Relaxed structures: F-43m SiC(110) on Pm-3m Mg3NF3(100)

4 cells of SiC(110) on 3 of Mg3NF3(100), with [1-10] along [011]; the film is strained by +1.9% and −3.9% in the plane and −0.3% along its normal. The learned potential PET-MAD placed the film on the substrate, for up to three pairs of terminations. DFT then relaxed up to 6 Å on each side of the interface, with the rest of the substrate held and the rest of the film rigid, and the same atoms of each slab alone.

The interface (48 C, 45 F, 45 Mg, 15 N and 48 Si atoms), relaxed in r2SCAN+rVV10:
201
Lattice="4.1812 4.1812 0 -8.3625 4.1812 0 0 0 51.2" pbc="T T F"
F -0.005 2.088 6.621
F -6.278 4.179 6.62
F -2.097 4.179 6.62
F 2.084 4.179 6.62
F -4.186 6.27 6.621
F -0.005 6.27 6.621
Mg -2.095 2.087 6.69
Mg 2.087 2.087 6.69
Mg -2.095 6.268 6.69
N -2.094 2.088 8.743
Mg -0.004 2.087 8.717
N 2.087 2.088 8.743
Mg -6.277 4.179 8.716
Mg -2.096 4.179 8.716
Mg 2.085 4.179 8.716
Mg -4.185 6.269 8.717
N -2.094 6.27 8.743
Mg -0.004 6.269 8.717
F -4.185 4.179 8.755
F -0.004 4.179 8.755
F 4.178 4.179 8.755
Mg -2.092 2.089 10.834
F -0.002 2.089 10.835
Mg 2.089 2.089 10.834
F -6.276 4.18 10.835
F -2.094 4.18 10.835
F 2.087 4.18 10.835
F -4.183 6.271 10.835
Mg -2.092 6.271 10.834
F -0.002 6.271 10.835
F 0 0 12.93
Mg -4.181 2.091 12.93
N -2.091 2.091 12.93
Mg 0 2.091 12.93
N 2.091 2.091 12.93
Mg -6.272 4.181 12.93
F -4.181 4.181 12.93
Mg -2.091 4.181 12.93
F 0 4.181 12.93
Mg 2.091 4.181 12.93
Mg -4.181 6.272 12.93
N -2.091 6.272 12.93
F -4.181 2.091 15.021
Mg -2.091 2.091 15.021
F 0 2.091 15.021
Mg 2.091 2.091 15.021
F -6.272 4.181 15.021
F -2.091 4.181 15.021
F 2.091 4.181 15.021
F -4.181 6.272 15.021
Mg -2.091 6.272 15.021
F 0 0 17.112
Mg -4.181 2.091 17.112
N -2.091 2.091 17.112
Mg 0 2.091 17.112
N 2.091 2.091 17.112
Mg -6.272 4.181 17.112
F -4.181 4.181 17.112
Mg -2.091 4.181 17.112
F 0 4.181 17.112
Mg 2.091 4.181 17.112
Mg -4.181 6.272 17.112
N -2.091 6.272 17.112
F -4.181 2.091 19.202
Mg -2.091 2.091 19.202
F 0 2.091 19.202
Mg 2.091 2.091 19.202
F -6.272 4.181 19.202
F -2.091 4.181 19.202
F 2.091 4.181 19.202
F -4.181 6.272 19.202
Mg -2.091 6.272 19.202
F -0.005 0.006 21.298
Mg -4.16 2.087 21.309
N -2.073 2.073 21.324
Mg -0.005 2.095 21.303
N 2.061 2.121 21.306
Mg -6.279 4.199 21.303
F -4.179 4.18 21.293
Mg -2.087 4.16 21.309
F -0.002 4.184 21.304
Mg 2.087 4.187 21.302
Mg -4.199 6.279 21.303
N -2.084 6.265 21.281
F -6.307 4.29 23.312
Mg -2.03 6.212 23.302
F -4.289 6.308 23.312
Mg 2.034 2.149 23.444
F -2.03 4.093 23.405
F 0.09 6.212 23.405
Mg -2.072 2.073 23.485
F -0.016 2.14 23.604
F 2.042 4.198 23.605
F -4.176 4.177 25.16
N -2.131 6.314 25.24
F -0.026 0.028 25.283
Mg -6.256 4.101 25.314
Mg -4.099 6.258 25.314
Mg -4.324 2.183 25.608
Mg -2.181 4.326 25.608
F 0.064 4.119 25.739
N -6.095 6.096 25.726
Mg -0.016 2.051 25.866
Mg 2.132 4.199 25.866
N -2.17 2.172 25.957
Si -6.044 6.046 27.595
Si -2.653 2.656 27.705
C 0.595 1.461 27.84
C -4.454 2.401 27.78
C 2.723 3.589 27.84
C -2.398 4.456 27.78
Si -0.748 4.932 28.117
Si -3.952 8.135 28.117
C -5.097 5.1 29.114
Si -5.297 3.259 29.186
Si -3.256 5.301 29.186
C -1.931 1.933 29.306
Si -0.124 2.194 29.35
Si 1.99 4.308 29.35
C -2.959 7.143 29.266
C 0.176 4.008 29.369
C 0.685 1.409 30.848
C -4.571 2.492 30.801
Si -2.728 2.731 30.811
C 2.775 3.499 30.848
C -2.489 4.574 30.801
Si -5.839 5.841 30.769
Si -0.65 4.834 30.874
Si -3.749 7.933 30.867
Si -5.318 3.241 32.346
C -5.075 5.078 32.336
Si -3.238 5.321 32.346
C -1.941 1.943 32.351
Si -0.097 2.191 32.364
C 0.149 4.035 32.37
Si 1.993 4.281 32.364
C -2.974 7.158 32.371
C 0.67 1.424 33.891
C -4.557 2.469 33.891
Si -2.716 2.718 33.891
C 2.76 3.514 33.891
C -2.466 4.56 33.891
Si -0.625 4.809 33.891
Si -5.851 5.854 33.891
Si -3.761 7.945 33.891
C -1.943 1.946 35.424
Si -0.102 2.196 35.424
Si -5.329 3.241 35.424
C 0.147 4.037 35.424
Si 1.988 4.286 35.424
C -5.079 5.082 35.424
Si -3.238 5.331 35.424
C -2.989 7.173 35.424
C 0.67 1.424 36.958
C -4.557 2.469 36.958
Si -2.716 2.718 36.958
C 2.76 3.514 36.958
C -2.466 4.56 36.958
Si -0.625 4.809 36.958
Si -5.851 5.854 36.958
Si -3.761 7.945 36.958
C -1.943 1.946 38.491
Si -0.102 2.196 38.491
Si -5.329 3.241 38.491
C 0.147 4.037 38.491
Si 1.988 4.286 38.491
C -5.079 5.082 38.491
Si -3.238 5.331 38.491
C -2.989 7.173 38.491
C 0.672 1.421 40.018
C -4.555 2.466 40.018
Si -2.714 2.716 40.023
C 2.762 3.512 40.018
C -2.464 4.557 40.018
Si -0.623 4.807 40.023
Si -5.85 5.852 40.023
Si -3.759 7.943 40.023
Si -0.105 2.197 41.532
Si -5.332 3.242 41.532
Si 1.985 4.288 41.532
Si -3.241 5.333 41.532
C -1.947 1.949 41.559
C 0.143 4.04 41.559
C -5.083 5.085 41.559
C -2.993 7.175 41.559
C 0.684 1.405 43.092
C -4.543 2.451 43.092
Si -2.717 2.716 43.137
C 2.774 3.496 43.092
C -2.452 4.541 43.092
Si -0.626 4.807 43.137
Si -5.853 5.852 43.137
Si -3.762 7.942 43.137
Si -0.264 2.352 44.354
Si -5.49 3.397 44.354
Si 1.827 4.443 44.354
Si -3.4 5.488 44.354
C -1.931 1.929 44.609
C 0.159 4.02 44.609
C -5.067 5.065 44.609
C -2.977 7.156 44.609

The strained slab of F-43m SiC(110) alone (48 C and 48 Si atoms), relaxed in r2SCAN+rVV10:
96
Lattice="4.1812 4.1812 0 -8.3625 4.1812 0 0 0 30.24" pbc="T T F"
C 0.67 1.43 6.693
C -4.557 2.475 6.693
C 2.76 3.521 6.693
C -2.466 4.566 6.693
Si -2.874 2.884 6.937
Si -0.784 4.974 6.938
Si -6.01 6.02 6.937
Si -3.92 8.11 6.937
C -1.939 1.948 8.21
Si -0.114 2.214 8.163
Si -5.34 3.259 8.163
C 0.152 4.038 8.21
Si 1.977 4.304 8.163
C -5.075 5.084 8.21
Si -3.25 5.35 8.163
C -2.984 7.175 8.21
C 0.649 1.452 9.751
C -4.577 2.497 9.751
Si -2.736 2.747 9.769
C 2.74 3.543 9.75
C -2.487 4.588 9.751
Si -0.646 4.838 9.769
Si -5.872 5.883 9.769
Si -3.782 7.974 9.768
C -1.956 1.966 11.287
Si -0.115 2.216 11.283
Si -5.341 3.261 11.283
C 0.135 4.057 11.287
Si 1.976 4.307 11.283
C -5.091 5.102 11.287
Si -3.251 5.352 11.283
C -3.001 7.193 11.287
C 0.655 1.447 12.82
C -4.572 2.492 12.82
Si -2.731 2.741 12.82
C 2.745 3.537 12.82
C -2.481 4.582 12.82
Si -0.64 4.832 12.82
Si -5.866 5.877 12.82
Si -3.776 7.968 12.82
C -1.958 1.969 14.353
Si -0.117 2.218 14.353
Si -5.344 3.264 14.353
C 0.132 4.06 14.353
Si 1.973 4.309 14.353
C -5.094 5.105 14.353
Si -3.253 5.354 14.353
C -3.004 7.196 14.353
C 0.655 1.447 15.887
C -4.572 2.492 15.887
Si -2.731 2.741 15.887
C 2.745 3.537 15.887
C -2.481 4.582 15.887
Si -0.64 4.832 15.887
Si -5.866 5.877 15.887
Si -3.776 7.968 15.887
C -1.958 1.969 17.42
Si -0.117 2.218 17.42
Si -5.344 3.264 17.42
C 0.132 4.06 17.42
Si 1.973 4.309 17.42
C -5.094 5.105 17.42
Si -3.253 5.354 17.42
C -3.004 7.196 17.42
C 0.657 1.444 18.947
C -4.57 2.489 18.947
C 2.747 3.534 18.947
C -2.479 4.58 18.947
Si -2.729 2.739 18.952
Si -0.638 4.83 18.952
Si -5.865 5.875 18.952
Si -3.774 7.965 18.952
C -1.962 1.972 20.488
Si -0.12 2.22 20.461
Si -5.347 3.265 20.461
C 0.128 4.062 20.488
Si 1.97 4.31 20.461
C -5.098 5.108 20.488
Si -3.256 5.356 20.461
C -3.008 7.198 20.488
C 0.669 1.428 22.021
C -4.558 2.473 22.021
C 2.759 3.519 22.021
C -2.467 4.564 22.021
Si -2.732 2.739 22.066
Si -0.641 4.829 22.066
Si -5.868 5.875 22.066
Si -3.777 7.965 22.066
Si -0.279 2.375 23.283
Si -5.505 3.42 23.283
Si 1.812 4.465 23.283
Si -3.415 5.511 23.283
C -1.946 1.952 23.538
C 0.144 4.043 23.538
C -5.082 5.088 23.538
C -2.992 7.179 23.538

The interface (48 C, 45 F, 45 Mg, 15 N and 48 Si atoms), relaxed in r2SCAN+rVV10:
201
Lattice="4.1812 4.1812 0 -8.3625 4.1812 0 0 0 51.2" pbc="T T F"
F -4.186 4.178 6.502
F -0.005 4.178 6.502
F 4.177 4.178 6.502
Mg -0.005 2.087 6.712
Mg -6.277 4.178 6.713
Mg -2.096 4.178 6.713
Mg 2.085 4.178 6.713
Mg -4.186 6.269 6.712
Mg -0.005 6.269 6.712
N -2.096 2.088 6.751
N 2.085 2.088 6.751
N -2.096 6.269 6.751
Mg -2.095 2.088 8.843
F -0.003 2.087 8.849
Mg 2.086 2.088 8.843
F -6.277 4.179 8.85
F -2.095 4.179 8.85
F 2.086 4.179 8.85
F -4.184 6.269 8.849
Mg -2.095 6.269 8.843
F -0.003 6.269 8.849
Mg -0.001 2.089 10.945
Mg -6.272 4.18 10.943
Mg -2.091 4.18 10.943
Mg 2.09 4.18 10.943
Mg -4.182 6.27 10.945
Mg -0.001 6.27 10.945
F 0 0 10.956
N -2.091 2.09 10.951
N 2.09 2.089 10.951
F -4.182 4.181 10.956
F 0 4.181 10.956
N -2.091 6.271 10.951
F -4.181 2.091 13.046
Mg -2.091 2.091 13.046
F 0 2.091 13.046
Mg 2.091 2.091 13.046
F -6.272 4.181 13.046
F -2.091 4.181 13.046
F 2.091 4.181 13.046
F -4.181 6.272 13.046
Mg -2.091 6.272 13.046
F 0 0 15.137
Mg -4.181 2.091 15.137
N -2.091 2.091 15.137
Mg 0 2.091 15.137
N 2.091 2.091 15.137
Mg -6.272 4.181 15.137
F -4.181 4.181 15.137
Mg -2.091 4.181 15.137
F 0 4.181 15.137
Mg 2.091 4.181 15.137
Mg -4.181 6.272 15.137
N -2.091 6.272 15.137
F -4.181 2.091 17.228
Mg -2.091 2.091 17.228
F 0 2.091 17.228
Mg 2.091 2.091 17.228
F -6.272 4.181 17.228
F -2.091 4.181 17.228
F 2.091 4.181 17.228
F -4.181 6.272 17.228
Mg -2.091 6.272 17.228
F 0 0 19.318
Mg -4.181 2.091 19.318
N -2.091 2.091 19.318
Mg 0 2.091 19.318
N 2.091 2.091 19.318
Mg -6.272 4.181 19.318
F -4.181 4.181 19.318
Mg -2.091 4.181 19.318
F 0 4.181 19.318
Mg 2.091 4.181 19.318
Mg -4.181 6.272 19.318
N -2.091 6.272 19.318
F -4.215 2.107 21.448
Mg -2.117 2.118 21.421
F -0.023 2.104 21.378
F -6.243 4.13 21.43
F -2.106 4.216 21.448
F 2.078 4.206 21.378
Mg -6.245 6.246 21.399
F -4.128 6.244 21.43
Mg -2.09 6.272 21.438
Mg -0.001 2.093 23.42
Mg 2.091 4.185 23.421
N -6.263 6.266 23.422
F -4.163 8.347 23.384
N -2.108 2.11 23.54
F -0.021 4.205 23.471
Mg -4.163 2.084 23.558
Mg -6.281 4.213 23.563
F -4.175 4.178 23.633
Mg -2.082 4.166 23.558
Mg -4.21 6.284 23.563
N -2.08 6.263 23.723
F 0.09 2.035 25.34
F 2.15 4.095 25.34
Mg 1.988 2.197 25.552
F -6.426 4.36 25.656
F -4.357 6.43 25.656
Mg -2.431 6.616 25.847
Mg -1.673 1.677 25.908
F -1.619 3.613 26.478
F 0.574 5.806 26.478
C -1.832 6.02 27.848
C -0.759 0.765 27.876
Si -4.26 2.211 27.935
C 1.4 2.788 27.858
C -3.941 3.947 27.915
Si -2.204 4.266 27.935
Si 0.945 1.127 28.189
Si 3.061 3.243 28.189
C -1.291 3.395 29.349
Si 0.537 3.652 29.319
C 0.793 5.479 29.349
Si -1.567 1.573 29.379
C -6.502 4.4 29.449
Si -4.667 4.674 29.38
C -4.393 6.51 29.449
Si -2.566 6.754 29.374
C -0.786 0.794 30.943
C 1.308 2.881 30.918
C -3.905 3.913 30.95
Si -2.063 4.159 30.927
C -1.807 5.996 30.931
Si 0.03 6.252 30.927
Si -7.306 5.22 30.976
Si -5.213 7.314 30.976
Si -1.549 1.557 32.477
C -1.293 3.392 32.468
Si 0.545 3.644 32.465
C -6.516 4.433 32.478
Si -4.671 4.679 32.471
C 0.797 5.482 32.468
C -4.425 6.523 32.478
Si -2.581 6.769 32.463
C -0.771 0.779 34.006
C 1.319 2.87 34.006
C -3.907 3.915 34.006
Si -2.066 4.164 34.006
Si -7.292 5.209 34.006
C -1.816 6.005 34.006
Si 0.025 6.255 34.006
Si -5.202 7.3 34.006
Si -1.543 1.551 35.539
C -1.294 3.392 35.539
Si 0.547 3.641 35.539
C -6.52 4.438 35.539
Si -4.679 4.687 35.539
C 0.797 5.483 35.539
C -4.43 6.528 35.539
Si -2.588 6.777 35.539
C -0.771 0.779 37.072
C 1.319 2.87 37.072
C -3.907 3.915 37.072
Si -2.066 4.164 37.072
Si -7.292 5.209 37.072
C -1.816 6.005 37.072
Si 0.025 6.255 37.072
Si -5.202 7.3 37.072
Si -1.543 1.551 38.605
C -1.294 3.392 38.605
Si 0.547 3.641 38.605
C -6.52 4.438 38.605
Si -4.679 4.687 38.605
C 0.797 5.483 38.605
C -4.43 6.528 38.605
Si -2.588 6.777 38.605
C -0.769 0.776 40.133
C 1.322 2.867 40.133
C -3.905 3.912 40.133
Si -2.064 4.162 40.138
Si -7.291 5.207 40.138
C -1.814 6.003 40.133
Si 0.026 6.253 40.138
Si -5.2 7.298 40.138
Si -1.546 1.552 41.646
Si 0.544 3.643 41.646
Si -4.682 4.688 41.646
Si -2.592 6.779 41.646
C -1.298 3.395 41.673
C -6.524 4.44 41.673
C 0.793 5.485 41.673
C -4.433 6.531 41.673
C -0.757 0.76 43.207
C 1.333 2.851 43.207
C -3.893 3.896 43.207
C -1.803 5.987 43.207
Si -2.067 4.162 43.252
Si -7.294 5.207 43.252
Si 0.023 6.252 43.252
Si -5.203 7.298 43.252
Si -1.705 1.707 44.469
Si 0.386 3.798 44.469
Si -4.841 4.843 44.469
Si -2.75 6.934 44.469
C -1.282 3.375 44.724
C -6.508 4.42 44.724
C 0.809 5.466 44.724
C -4.418 6.511 44.724
